Relaxed structures from a DFT study of these cases:
- a Si dangling bond (backed by two Si and one O) with added F near the interface of La-doped HfO2/SiO2 on Si(001)
- a Si dangling bond (backed by two Si and one O) near the interface of La-doped HfO2/SiO2 on Si(001)

They can include metastable forms and reference structures, such as a clean host or a free molecule. Learned potentials proposed many of the starting structures, and made any amorphous part.

A periodic cell (FH4Hf29La4O128Si122, net moment 1 μB), relaxed in r2SCAN:
288
Lattice="10.8885 0 0 0 10.8885 0 -0.2157 0.2866 38.3443" pbc="T T T"
Si 7.342 1.496 0.12
Si 6.414 6.595 0.298
Si 3.552 9.477 0.271
Si 9.242 3.968 0.446
Si 1.639 7.012 0.434
Si 4.281 4.346 0.49
Si 9.942 10.039 0.471
Si 0.679 0.962 0.578
Si 5.517 2.624 1.479
Si 5.313 8.318 1.506
Si 10.869 8.212 1.63
Si 8 5.508 1.686
Si 2.487 0.038 1.753
Si 8.244 0.087 1.774
Si 10.748 2.775 1.8
Si 2.765 5.522 1.839
Si 4.024 1.413 2.91
Si 6.73 9.593 2.933
Si 6.713 4.052 3.015
Si 9.434 6.882 2.961
Si 1.307 4.138 3.055
Si 4.075 6.974 3.087
Si 1.249 9.529 3.147
Si 9.431 1.48 3.226
Si 5.357 0.052 4.316
Si 2.684 2.755 4.369
Si 5.39 5.493 4.385
Si 10.794 5.521 4.355
Si 8.082 8.235 4.35
Si 10.81 0.052 4.488
Si 8.04 2.82 4.51
Si 2.664 8.228 4.481
Si 4 4.148 5.744
Si 6.764 6.851 5.748
Si 1.327 1.413 5.78
Si 6.662 1.404 5.76
Si 9.455 4.196 5.771
Si 1.27 6.838 5.759
Si 4.047 9.612 5.761
Si 9.418 9.574 5.777
Si 5.339 2.786 7.143
Si 10.787 2.802 7.117
Si 2.632 5.487 7.131
Si 5.386 8.215 7.112
Si 10.798 8.195 7.123
Si 8.029 10.931 7.115
Si 8.106 5.525 7.163
Si 2.685 10.916 7.158
Si 4.005 1.437 8.527
Si 9.351 1.43 8.453
Si 1.283 4.144 8.499
Si 6.718 4.151 8.49
Si 4.021 6.848 8.469
Si 9.454 6.884 8.522
Si 1.304 9.494 8.488
Si 6.726 9.57 8.499
F 1.135 1.277 8.664
Si 0.056 0.21 9.735
Si 5.398 0.083 9.859
Si 2.626 2.788 9.917
Si 8.031 2.761 9.87
Si -0.051 5.524 9.86
Si 5.381 5.521 9.869
Si 2.669 8.169 9.875
Si 8.123 8.273 9.886
Si 9.468 4.114 11.144
Si 9.524 9.715 11.116
Si 4.014 4.144 11.21
Si 6.757 6.888 11.211
Si 4.027 9.609 11.175
Si 6.695 1.423 11.309
Si 1.315 6.83 11.275
Si 1.286 1.457 11.362
Si 8.11 5.434 12.505
Si 10.811 8.307 12.494
Si 5.396 8.287 12.558
Si 2.721 10.95 12.605
Si 8.157 10.964 12.605
Si 5.265 2.787 12.671
Si 10.764 2.855 12.651
Si 2.68 5.42 12.654
Si 9.497 6.839 13.757
Si 6.711 4.151 13.924
Si 4.059 6.882 13.88
Si 1.3 9.629 13.885
Si 9.422 1.499 14.024
Si 6.78 9.62 13.961
Si 3.917 1.42 14.135
Si 1.299 4.07 14.098
Si 0.314 0.462 15.123
Si 7.949 7.918 15.113
Si 5.644 5.79 15.223
Si 0.23 5.863 15.16
Si 2.488 8.05 15.152
Si 5.634 0.3 15.321
Si 7.779 2.617 15.356
Si 1.983 2.174 15.453
O 1.357 6.963 15.613
O 6.809 6.878 15.678
O 6.707 1.448 15.804
O 8.887 8.376 16.378
H 5.042 5.225 16.458
O 3.194 8.578 16.528
H -0.088 10.857 16.458
O 10.452 5.452 16.586
O 8.231 3.416 16.71
O 5.067 10.468 16.676
O 2.024 2.359 17.122
Si 3.806 9.779 17.404
O 2.65 10.837 17.705
Si 8.906 8.322 17.979
Si 8.144 3.966 18.227
Si 10.516 5.639 18.171
Si 1.916 1.249 18.338
O 7.239 5.307 18.373
O 7.423 7.978 18.51
O 9.425 9.75 18.477
O 0.37 0.819 18.649
O 9.881 7.114 18.588
O 9.625 4.414 18.736
O 1.113 5.603 18.801
O 4.322 9.17 18.816
O 7.52 2.8 19.131
O 5.188 6.699 19.099
Si 6.811 6.631 19.207
Si 10.308 10.682 19.472
O 2.594 1.677 19.739
Si 4.275 7.847 19.777
O 5.737 0.963 19.905
O 2.802 7.218 20.047
Si 2.051 5.774 20.111
O 3.212 4.654 20.156
Si 6.567 2.27 20.317
O 0.33 9.566 20.269
O 9.375 0.581 20.494
O 5.585 3.547 20.705
O 7.288 6.676 20.748
O 2.88 9.876 20.901
O 5.107 8.456 21.05
Hf 4.758 10.59 21.086
O 0.583 3.095 21.249
Si 4.267 4.283 21.332
O 1.055 5.659 21.413
La 9.93 7.404 21.485
Si 1.413 9.774 21.505
O 9.482 4.995 21.578
Hf 2.116 1.948 21.678
O 7.453 2.087 21.668
O 8.466 9.18 21.653
Si 0.038 4.406 21.973
O 4.924 5.556 22.086
Hf 8.364 0.273 22.166
O 1.078 0.298 22.255
O 3.935 0.945 22.339
Hf 6.788 8.287 22.332
O 3.446 3.415 22.414
O 1.082 8.535 22.44
O 6.31 10.398 22.399
La 7.333 4.581 22.513
O 7.83 6.797 23.154
O 9.633 0.543 23.598
O -0.001 4.139 23.557
O 2.644 6.799 23.692
O 10.219 7.403 23.763
O 5.293 8.123 23.839
O 1.958 1.984 23.941
Hf 4.489 6.36 23.923
O 5.791 2.584 24.078
Hf 4.001 1.775 24.212
O 7.575 9.111 24.343
Hf 1.152 7.853 24.446
O 6.207 5.168 24.478
Hf 0.486 0.796 24.57
Hf 8.644 7.467 24.975
O 1.36 9.898 24.95
O 4.166 10.818 25.009
Hf 5.869 9.732 25.25
Hf 10.716 4.284 25.522
O 0.798 6.025 25.451
O 8.996 5.471 25.571
O 10.381 2.158 25.742
Hf 5.986 3.682 25.792
O 4.181 5.841 25.86
O 4.203 2.685 26.178
O 9.858 8.456 26.245
O 2.255 7.919 26.302
O 7.699 2.987 26.416
O 4.814 8.675 26.565
Hf 2.778 9.865 26.558
O 6.665 10.907 26.633
O 1.88 0.868 26.708
O 1.533 3.979 26.806
Hf 2.321 5.921 26.785
O 7.43 7.392 26.818
Hf 5.394 6.861 27.348
Hf 9.159 1.981 27.438
O 6.314 5.041 27.365
O 9.881 4.092 27.533
Hf 8.301 5.447 27.538
O 9.681 10.907 27.725
Hf 3.174 1.984 27.813
O 4.061 10.895 27.939
Hf 9.008 8.786 27.993
O 3.794 5.954 28.292
O 1.079 6.127 28.403
O 1.723 9.558 28.408
Hf 6.144 0.349 28.517
O 9.237 6.805 28.688
O -0.148 2.137 28.804
Hf 0.67 4.053 28.805
O 7.61 1.777 28.941
O 5.035 2.129 29.042
O 7.41 9.606 29.014
Hf 0.35 11.054 29.142
O 2.513 3.386 29.154
O 5.775 7.23 29.288
O 8.034 4.64 29.426
O 10.348 9.159 29.48
O 2.264 0.921 29.57
Hf 1.148 7.729 29.694
O 3.21 8.015 29.813
Hf 3.247 10.035 29.961
Hf 6.698 3.291 30.126
O 5.252 10.22 30.137
Hf 4.128 6.171 30.238
O 5.103 4.432 30.521
Hf 6.463 8.632 30.619
O -0.057 4.641 30.653
O 2.171 5.795 30.837
Hf 9.08 5.894 30.805
O 8.101 7.621 30.889
O -0.173 7.147 31.02
La 3.585 2.345 31.14
O -0.09 0.526 31.152
O 1.493 9.247 31.185
O 6.108 2.005 31.644
O 1.182 2.904 31.734
O 5.111 7.439 31.737
O 7.855 4.268 31.837
Si 1.339 4.684 31.795
O 3.352 10.884 31.855
La 9.765 8.972 31.976
Si 0.055 1.786 32.165
O 9.446 2.338 32.286
O 7.24 9.598 32.443
O 2.945 4.306 32.536
O 9.251 6.54 32.921
Hf 2.288 9.688 33.049
Si 8.484 3.386 33.05
O 0.663 5.236 33.148
Si 6.03 1.966 33.268
Si 4.63 7.436 33.302
O 3.095 7.921 33.346
O 4.824 3.038 33.61
O 0.537 1.323 33.668
O 4.802 5.864 33.736
O 5.764 0.461 33.801
Si 3.98 4.453 33.77
O 7.386 2.551 33.898
Si 10.142 5.608 33.861
O 0.3 9.718 33.862
Si 6.472 9.863 33.855
O 9.328 4.223 34.125
O 5.497 8.567 34.088
O 3.067 10.651 34.608
Si 0.051 11.081 34.756
O 9.43 0.537 35.236
O 3.259 4.454 35.189
O 7.404 9.883 35.195
O 10.498 6.195 35.319
Si 2.624 0.401 35.995
O 2.751 2.019 36
O 1.002 10.997 36.065
Si 8.251 10.818 36.209
Si 2.493 3.577 36.294
O 0.945 4.062 36.297
Si 0.093 5.408 36.641
O 7.257 0.978 36.998
O 3.475 10.642 37.229
O 9.047 9.958 37.338
H 6.834 7.402 37.406
O 9.694 4.986 37.505
O 0.972 6.471 37.462
H 0.824 1.811 37.612
O 3.135 3.928 37.715
O 8.018 3.117 38.183
O 5.083 5.746 38.175
O 2.414 8.472 38.212

A periodic cell (FH4Hf29La4O128Si122, charge -1), relaxed in r2SCAN:
288
Lattice="10.8885 0 0 0 10.8885 0 -0.2157 0.2866 38.3443" pbc="T T T"
Si 7.353 1.514 0.124
Si 6.417 6.61 0.314
Si 3.564 9.482 0.289
Si 1.654 7.017 0.439
Si 9.254 3.981 0.454
Si 4.287 4.359 0.504
Si 9.959 10.051 0.482
Si 0.702 0.972 0.603
Si 5.525 2.633 1.461
Si 5.324 8.332 1.524
Si -0.009 8.207 1.616
Si 8.004 5.516 1.686
Si 2.509 0.036 1.77
Si 8.253 0.103 1.768
Si 10.764 2.796 1.801
Si 2.775 5.535 1.855
Si 4.055 1.42 2.917
Si 6.705 4.066 3.011
Si 9.442 6.893 2.963
Si 6.741 9.611 2.956
Si 1.317 4.153 3.084
Si 4.085 6.989 3.109
Si 1.257 9.514 3.143
Si 9.442 1.497 3.218
Si 5.375 0.073 4.351
Si 2.736 2.778 4.366
Si 5.403 5.509 4.383
Si 10.81 5.562 4.373
Si 8.096 8.243 4.358
Si 10.846 0.054 4.472
Si 8.045 2.858 4.495
Si 2.67 8.239 4.492
Si 1.417 1.414 5.77
Si 6.695 1.421 5.795
Si 4.02 4.175 5.756
Si 9.453 4.268 5.782
Si 1.289 6.861 5.796
Si 6.764 6.868 5.754
Si 4.05 9.614 5.784
Si 9.433 9.583 5.78
F 9.624 1.585 5.965
Si 10.707 2.68 7.02
Si 5.347 2.799 7.139
Si 2.617 5.463 7.145
Si 5.378 8.21 7.119
Si 10.808 8.236 7.136
Si 2.713 0.063 7.169
Si 8.108 5.564 7.172
Si 8.076 10.937 7.172
Si 1.222 4.074 8.437
Si 4.012 1.451 8.54
Si 6.74 4.146 8.499
Si 3.998 6.846 8.471
Si 9.475 6.899 8.536
Si 1.294 9.597 8.506
Si 6.718 9.571 8.501
Si 9.425 1.408 8.588
Si -0.04 5.497 9.833
Si -0.051 0.082 9.894
Si 5.394 0.08 9.861
Si 2.597 2.792 9.857
Si 8.045 2.759 9.906
Si 5.365 5.505 9.855
Si 2.651 8.2 9.859
Si 8.088 8.243 9.875
Si 3.989 4.121 11.199
Si 9.466 4.135 11.156
Si 6.736 6.865 11.224
Si 4.027 9.602 11.176
Si 9.45 9.625 11.208
Si 1.287 1.444 11.286
Si 6.683 1.423 11.319
Si 1.306 6.824 11.253
Si 8.097 5.427 12.513
Si 10.814 8.262 12.519
Si 10.767 2.839 12.61
Si 2.67 5.415 12.629
Si 5.385 8.276 12.555
Si 2.706 10.946 12.572
Si 8.128 10.97 12.627
Si 5.244 2.778 12.661
Si 9.479 6.817 13.781
Si 6.691 4.142 13.924
Si 4.048 6.87 13.876
Si 1.297 9.627 13.88
Si 9.425 1.502 14.018
Si 6.76 9.606 13.973
Si 3.899 1.409 14.122
Si 1.294 4.054 14.079
Si 0.308 0.457 15.118
Si 0.226 5.841 15.148
Si 7.931 7.907 15.115
Si 2.479 8.039 15.139
Si 5.63 5.783 15.219
Si 5.615 0.296 15.309
Si 7.767 2.61 15.338
Si 1.977 2.165 15.438
O 1.346 6.951 15.607
O 6.794 6.869 15.697
O 6.697 1.438 15.798
O 8.868 8.374 16.386
H 5.024 5.218 16.454
O 3.184 8.562 16.528
H -0.092 10.853 16.454
O 10.461 5.429 16.588
O 8.221 3.403 16.708
O 5.042 10.48 16.679
O 2.026 2.343 17.119
Si 3.791 9.768 17.395
O 2.625 10.807 17.73
Si 8.9 8.314 17.979
Si 8.142 3.956 18.217
Si 10.513 5.629 18.165
Si 1.909 1.24 18.33
O 7.236 5.295 18.382
O 7.423 7.972 18.533
O 9.419 9.74 18.488
O 9.877 7.106 18.59
O 0.361 0.825 18.662
O 9.619 4.408 18.739
O 1.105 5.597 18.811
O 4.32 9.164 18.814
O 7.524 2.795 19.137
O 5.186 6.687 19.106
Si 6.808 6.619 19.21
Si 10.3 10.679 19.472
O 2.588 1.671 19.736
Si 4.273 7.841 19.769
O 5.734 0.963 19.906
O 2.801 7.213 20.049
Si 2.049 5.77 20.111
O 3.208 4.647 20.158
Si 6.566 2.267 20.315
O 0.322 9.564 20.276
O 9.367 0.574 20.499
O 5.584 3.546 20.705
O 7.28 6.662 20.758
O 2.873 9.875 20.904
O 5.102 8.449 21.049
Hf 4.752 10.582 21.074
O 0.584 3.094 21.257
Si 4.264 4.279 21.331
O 1.059 5.659 21.421
La 9.931 7.404 21.474
Si 1.407 9.774 21.507
O 9.487 4.996 21.589
Hf 2.118 1.942 21.669
O 7.447 2.083 21.671
O 8.464 9.172 21.659
Si 0.043 4.408 21.98
O 4.915 5.553 22.087
Hf 8.356 0.268 22.167
O 1.074 0.298 22.259
O 3.934 0.936 22.337
Hf 6.783 8.281 22.329
O 3.448 3.406 22.413
O 1.079 8.535 22.444
O 6.305 10.39 22.39
La 7.329 4.584 22.501
O 7.819 6.793 23.162
O 9.626 0.544 23.598
O 0.01 4.141 23.564
O 2.639 6.799 23.702
O 10.214 7.402 23.759
O 5.292 8.119 23.841
O 1.96 1.981 23.943
Hf 4.485 6.358 23.925
O 5.795 2.568 24.08
Hf 4.001 1.769 24.207
O 7.573 9.113 24.344
Hf 1.145 7.857 24.45
O 6.198 5.156 24.472
Hf 0.483 0.798 24.563
Hf 8.643 7.469 24.974
O 1.355 9.902 24.954
O 4.165 10.814 25.01
Hf 5.867 9.728 25.253
Hf 10.716 4.287 25.526
O 0.791 6.033 25.459
O 8.993 5.472 25.574
O 10.385 2.159 25.742
Hf 5.991 3.672 25.788
O 4.18 5.848 25.863
O 4.205 2.684 26.176
O 9.858 8.459 26.243
O 2.253 7.924 26.303
O 7.703 2.976 26.411
O 4.814 8.672 26.57
Hf 2.778 9.869 26.562
O 6.665 10.905 26.635
O 1.885 0.87 26.714
O 1.533 3.986 26.804
Hf 2.321 5.929 26.788
O 7.43 7.393 26.818
Hf 9.164 1.98 27.439
O 6.318 5.038 27.359
Hf 5.396 6.859 27.352
O 9.881 4.094 27.535
Hf 8.303 5.452 27.542
O 9.685 10.908 27.726
Hf 3.182 1.984 27.816
O 4.066 10.895 27.939
Hf 9.013 8.788 27.996
O 3.796 5.955 28.295
O 1.081 6.132 28.405
O 1.727 9.559 28.411
Hf 6.148 0.349 28.52
O 9.242 6.811 28.686
O -0.142 2.139 28.803
Hf 0.674 4.055 28.806
O 7.615 1.779 28.941
O 5.04 2.129 29.041
O 7.414 9.607 29.014
Hf 0.356 11.055 29.146
O 2.517 3.39 29.151
O 5.781 7.229 29.29
O 8.037 4.647 29.428
O 10.352 9.161 29.484
O 2.269 0.924 29.57
Hf 1.154 7.733 29.704
O 3.218 8.018 29.811
Hf 3.249 10.037 29.97
Hf 6.704 3.293 30.129
O 5.257 10.221 30.138
Hf 4.133 6.174 30.243
O 5.109 4.435 30.517
O -0.053 4.646 30.648
Hf 6.469 8.635 30.626
O 2.172 5.805 30.835
Hf 9.086 5.896 30.816
O 8.107 7.622 30.888
O -0.169 7.152 31.026
O -0.089 0.531 31.149
La 3.589 2.348 31.147
O 1.504 9.255 31.184
O 6.113 2.006 31.641
O 1.185 2.909 31.726
O 5.116 7.443 31.738
O 7.859 4.269 31.837
Si 1.345 4.688 31.795
O 3.357 10.895 31.856
La 9.77 8.973 31.994
Si 0.06 1.79 32.165
O 9.45 2.342 32.284
O 7.247 9.598 32.442
O 2.951 4.313 32.525
O 9.256 6.538 32.923
Si 8.489 3.388 33.054
O 0.664 5.239 33.144
Hf 2.298 9.702 33.066
Si 6.032 1.967 33.268
Si 4.636 7.44 33.307
O 3.103 7.931 33.345
O 4.823 3.039 33.597
O 0.551 1.325 33.66
O 4.804 5.865 33.729
O 5.768 0.461 33.792
Si 3.978 4.455 33.772
O 7.387 2.556 33.895
Si 10.149 5.61 33.872
O 0.309 9.727 33.858
Si 6.485 9.867 33.863
O 9.333 4.224 34.124
O 5.508 8.569 34.087
O 3.069 10.665 34.613
Si 0.057 11.091 34.759
O 9.431 0.55 35.212
O 3.252 4.454 35.18
O 7.42 9.893 35.191
O 10.509 6.203 35.319
Si 2.631 0.412 36.013
O 2.761 2.03 35.999
O 1.008 11.009 36.06
Si 8.262 10.837 36.216
Si 2.491 3.587 36.305
O 0.941 4.065 36.282
Si 0.105 5.418 36.653
O 7.264 0.997 36.984
O 3.484 10.643 37.229
O 9.078 9.983 37.327
H 6.823 7.422 37.413
O 9.7 5.01 37.506
O 1.008 6.473 37.451
H 0.861 1.803 37.633
O 3.132 3.963 37.712
O 8.048 3.121 38.167
O 5.084 5.762 38.179
O 2.426 8.481 38.208

A periodic cell (FH4Hf29La4O128Si122, charge -1), relaxed in r2SCAN:
288
Lattice="10.8885 0 0 0 10.8885 0 -0.2157 0.2866 38.3443" pbc="T T T"
Si 7.385 1.535 0.121
Si 6.429 6.613 0.313
Si 3.581 9.496 0.292
Si 1.678 7.034 0.433
Si 9.285 3.993 0.468
Si 4.31 4.367 0.501
Si 9.983 10.089 0.47
Si 0.722 1.004 0.605
Si 5.58 2.646 1.444
Si 5.341 8.341 1.522
Si 0.013 8.254 1.592
Si 8.02 5.526 1.683
Si 2.529 0.059 1.766
Si 8.269 0.112 1.773
Si 10.795 2.82 1.823
Si 2.785 5.534 1.844
Si 4.115 1.431 2.876
Si 9.454 6.951 2.911
Si 6.754 4.062 3.025
Si 6.757 9.611 2.954
Si 1.342 4.167 3.107
Si 4.099 6.988 3.1
Si 1.271 9.546 3.145
Si 9.468 1.501 3.229
Si 5.393 0.078 4.325
Si 2.759 2.758 4.334
Si 10.807 5.608 4.304
Si 8.104 8.241 4.341
Si 5.423 5.499 4.379
Si 10.832 0.06 4.482
Si 8.084 2.834 4.52
Si 2.679 8.247 4.483
Si 1.417 1.394 5.72
Si 4.024 4.161 5.743
Si 9.483 4.291 5.701
Si 6.704 1.418 5.791
Si 6.788 6.848 5.759
Si 1.285 6.861 5.776
Si 4.056 9.63 5.775
Si 9.435 9.581 5.778
Si 0.664 3.481 6.396
Si 5.35 2.796 7.129
Si 2.684 5.524 7.112
Si 5.401 8.228 7.097
Si 10.811 8.231 7.124
Si 8.021 10.875 7.125
Si 2.684 0.055 7.154
Si 8.123 5.506 7.159
F 9.889 2.434 7.869
Si 4 1.44 8.516
Si 6.731 4.121 8.505
Si 1.363 4.206 8.485
Si 4.042 6.896 8.457
Si 9.468 6.88 8.51
Si 1.285 9.582 8.498
Si 6.699 9.553 8.51
Si 9.181 1.234 8.707
Si 5.361 5.507 9.838
Si 10.824 5.479 9.829
Si 2.642 8.189 9.849
Si 2.6 2.78 9.854
Si 8.08 8.218 9.86
Si 10.82 10.939 9.882
Si 5.357 10.951 9.858
Si 7.909 2.705 9.995
Si 9.436 4.088 11.134
Si 3.976 4.122 11.19
Si 1.283 6.812 11.242
Si 6.723 6.851 11.218
Si 3.996 9.586 11.178
Si 9.42 9.608 11.207
Si 1.255 1.443 11.267
Si 6.581 1.384 11.391
Si 8.083 5.405 12.495
Si 5.367 8.261 12.548
Si 10.794 8.251 12.513
Si 10.743 2.825 12.607
Si 2.645 5.406 12.618
Si 2.676 10.944 12.561
Si 8.093 10.948 12.635
Si 5.183 2.78 12.697
Si 9.459 6.798 13.772
Si 6.672 4.133 13.92
Si 4.028 6.857 13.869
Si 1.271 9.621 13.873
Si 9.398 1.486 14.013
Si 6.734 9.583 13.982
Si 3.852 1.401 14.138
Si 1.273 4.041 14.073
Si 0.277 0.443 15.119
Si 0.209 5.83 15.143
Si 7.91 7.886 15.116
Si 2.46 8.033 15.129
Si 5.609 5.769 15.216
Si 5.586 0.285 15.307
Si 7.744 2.599 15.334
Si 1.941 2.153 15.448
O 1.328 6.944 15.596
O 6.772 6.851 15.703
O 6.67 1.429 15.788
H 4.999 5.198 16.446
O 8.854 8.351 16.383
O 3.16 8.56 16.519
H 10.758 10.832 16.451
O 10.45 5.418 16.585
O 8.199 3.39 16.704
O 5.022 10.471 16.681
O 1.993 2.339 17.127
Si 3.769 9.76 17.394
O 2.606 10.803 17.729
Si 8.886 8.297 17.977
Si 8.125 3.943 18.214
Si 10.499 5.614 18.163
Si 1.886 1.232 18.334
O 7.22 5.283 18.382
O 7.408 7.958 18.532
O 9.405 9.724 18.485
O 9.863 7.09 18.59
O 0.34 0.811 18.663
O 9.604 4.392 18.733
O 1.091 5.581 18.811
O 4.298 9.151 18.809
O 7.506 2.781 19.133
O 5.17 6.676 19.106
Si 6.793 6.607 19.21
Si 10.281 10.665 19.473
O 2.568 1.662 19.738
Si 4.257 7.831 19.768
O 5.714 0.957 19.908
O 2.785 7.203 20.048
Si 2.034 5.759 20.11
O 3.194 4.638 20.161
Si 6.551 2.259 20.316
O 0.304 9.553 20.28
O 9.346 0.561 20.496
O 5.572 3.54 20.707
O 7.264 6.651 20.758
O 2.857 9.869 20.902
O 5.087 8.441 21.046
Hf 4.736 10.574 21.077
O 0.57 3.085 21.262
Si 4.252 4.272 21.334
O 1.045 5.651 21.421
La 9.917 7.395 21.479
Si 1.392 9.767 21.509
O 9.473 4.986 21.591
Hf 2.105 1.934 21.673
O 7.433 2.074 21.67
O 8.45 9.163 21.659
Si 0.031 4.4 21.983
O 4.901 5.546 22.09
Hf 8.341 0.259 22.168
O 1.059 0.292 22.259
O 3.921 0.928 22.34
Hf 6.769 8.273 22.328
O 3.437 3.398 22.416
O 1.067 8.53 22.449
O 6.292 10.382 22.389
La 7.315 4.575 22.505
O 7.81 6.788 23.162
O 9.613 0.539 23.598
O 0.003 4.141 23.568
O 2.627 6.797 23.708
O 10.204 7.395 23.762
O 5.281 8.114 23.841
O 1.949 1.974 23.945
Hf 4.473 6.354 23.928
O 5.784 2.57 24.077
Hf 3.991 1.768 24.209
O 7.562 9.108 24.342
O 6.19 5.154 24.474
Hf 1.133 7.856 24.456
Hf 0.469 0.793 24.563
Hf 8.632 7.465 24.975
O 1.345 9.901 24.958
O 4.158 10.813 25.013
Hf 5.859 9.725 25.255
Hf 10.709 4.287 25.529
O 0.781 6.033 25.467
O 8.985 5.47 25.577
O 10.379 2.158 25.743
Hf 5.985 3.67 25.791
O 4.173 5.845 25.867
O 4.199 2.681 26.177
O 9.852 8.457 26.239
O 2.245 7.924 26.307
O 7.695 2.965 26.407
O 4.807 8.669 26.571
Hf 2.772 9.868 26.566
O 6.659 10.9 26.636
O 1.879 0.868 26.724
O 1.526 3.987 26.806
Hf 2.314 5.928 26.792
O 7.424 7.393 26.82
Hf 9.158 1.979 27.44
O 6.315 5.036 27.361
Hf 5.391 6.857 27.354
O 9.873 4.092 27.539
Hf 8.3 5.456 27.548
O 9.684 10.908 27.725
Hf 3.18 1.982 27.821
O 4.064 10.893 27.942
Hf 9.013 8.79 27.996
O 3.793 5.954 28.299
O 1.078 6.131 28.411
O 1.726 9.558 28.415
Hf 6.144 0.349 28.521
O 9.241 6.815 28.687
O -0.146 2.139 28.804
Hf 0.67 4.053 28.809
O 7.612 1.78 28.942
O 5.037 2.129 29.043
O 7.414 9.608 29.014
Hf 0.355 11.056 29.145
O 2.514 3.389 29.152
O 5.781 7.229 29.291
O 8.033 4.651 29.434
O 10.352 9.162 29.485
O 2.269 0.923 29.575
Hf 1.153 7.733 29.708
O 3.217 8.018 29.813
Hf 3.248 10.037 29.975
Hf 6.703 3.294 30.133
O 5.256 10.221 30.14
Hf 4.133 6.177 30.246
O 5.108 4.436 30.521
Hf 6.471 8.637 30.627
O -0.054 4.648 30.651
O 2.174 5.804 30.841
Hf 9.086 5.897 30.823
O 8.109 7.624 30.892
O -0.169 7.154 31.031
O -0.089 0.531 31.148
La 3.589 2.349 31.151
O 1.504 9.254 31.19
O 6.115 2.006 31.642
O 1.187 2.91 31.722
O 5.117 7.45 31.738
O 7.862 4.266 31.841
Si 1.345 4.688 31.799
O 3.357 10.896 31.86
La 9.772 8.975 31.999
Si 0.065 1.79 32.164
O 9.456 2.342 32.29
O 7.251 9.602 32.443
O 2.95 4.311 32.533
O 9.256 6.536 32.927
Si 8.492 3.386 33.059
O 0.662 5.235 33.147
Hf 2.301 9.702 33.072
Si 6.034 1.966 33.269
Si 4.642 7.443 33.308
O 3.109 7.931 33.35
O 4.826 3.04 33.596
O 0.564 1.324 33.656
O 4.813 5.866 33.72
O 5.766 0.46 33.792
Si 3.985 4.458 33.774
O 7.389 2.552 33.897
Si 10.148 5.609 33.878
O 0.313 9.729 33.864
Si 6.49 9.87 33.865
O 9.331 4.224 34.131
O 5.517 8.569 34.089
O 3.073 10.66 34.62
Si 0.064 11.098 34.76
O 9.437 0.563 35.202
O 3.273 4.466 35.188
O 7.427 9.905 35.192
O 10.512 6.205 35.322
Si 2.637 0.42 36.015
O 2.766 2.037 35.981
O 1.012 11.021 36.065
Si 8.271 10.854 36.211
Si 2.511 3.593 36.308
O 0.965 4.084 36.291
Si 0.128 5.437 36.658
O 7.275 1.012 36.983
O 3.494 10.664 37.235
O 9.095 10.009 37.322
O 1.034 6.505 37.434
H 6.854 7.426 37.422
O 9.737 5.036 37.532
H 0.879 1.847 37.638
O 3.167 3.942 37.715
O 8.116 3.116 38.16
O 5.088 5.78 38.162
O 2.466 8.483 38.203
